Trigonal FrCrTe2 from first principles

FrCrTe2 was derived from FrCrSe2 (R-3m; itself a constructed crystal) by replacing Se by Te.

Our DFT code relaxed the cell in HSE06, with our DFT code's soft PAW datasets, plane waves to 480 eV, Gaussian smearing of 0.1 eV, and energies, forces and stresses corrected to twice the k-points along each axis by r2SCAN's change. That geometry also served for PBEsol+SOC (VASP). A copy was also relaxed with r2SCAN (our DFT code) and AM05+U (VASP; U = 3 eV on Cr d).

Computing times, on virtual CPUs of a shared AMD EPYC server
Method | k-points | One run
HSE06 (our DFT code) | 4×4×4 | 51 s on 2 CPUs
r2SCAN (our DFT code) | 11×11×11 | 2.6 min on 1 CPU
PBEsol+SOC (VASP) | 11×11×11 | not given
AM05+U (VASP) | 11×11×11 | not given
MS2 (VASP) | 11×11×11 | not given
TASK (VASP) | 11×11×11 | not given
DD-r2SCANH (our DFT code) | 6×6×6 | 51 s on 8 CPUs
One run is the wall time to compute the 4-atom cell from scratch, at fixed geometry with those k-points, plus any analysis of its bands, orbitals and charges, which differs between methods. One run of DD-r2SCANH (our DFT code) leaves out the run for its permittivity. Semilocal runs correct the energies, forces and stresses of HSE06 (our DFT code) for a coarse k-mesh, and a single run's time leaves them out.

The HSE06 k-mesh is coarse, which can put its gap about 0.05 eV off. Bulk FrCrTe2 was computed with parallel spins. At its relaxed geometry under PBEsol, the lower of two antiparallel starts ends within 15 meV per magnetic atom, so the true order is left open.

The crystal is trigonal, R-3m (No. 166, hexagonal axes), with a = 4.225 Å, c = 26.081 Å. Its sites are Cr 3b (0, 0, 1/2); Te 6c (0, 0, 0.2205); Fr 3a (0, 0, 0). Cr has 6 Te at 2.81 Å.

Property | HSE06 | r2SCAN | PBEsol+SOC | AM05+U
Band gap (eV) | 0.78 | 0.61 | 0.13 | 0.19
Formation energy (eV/atom) | −0.745 | −0.750 | n/a | n/a
Spin moment per atom (μB) | 0.75 | 0.75 | 0.75 | 0.75
Volume per atom (Å³) | 33.60 | 33.78 | n/a | 33.45
Bulk modulus (GPa) | 33 | 34 | n/a | n/a
Harmonic-mean electron mass (m_e) | 0.232 | 0.260 | n/a | n/a

PBEsol in our DFT code disagrees on the formation energy, giving −0.441 eV/atom.

At 0 K, PBEsol in our DFT code finds no imaginary vibration at the zone centre.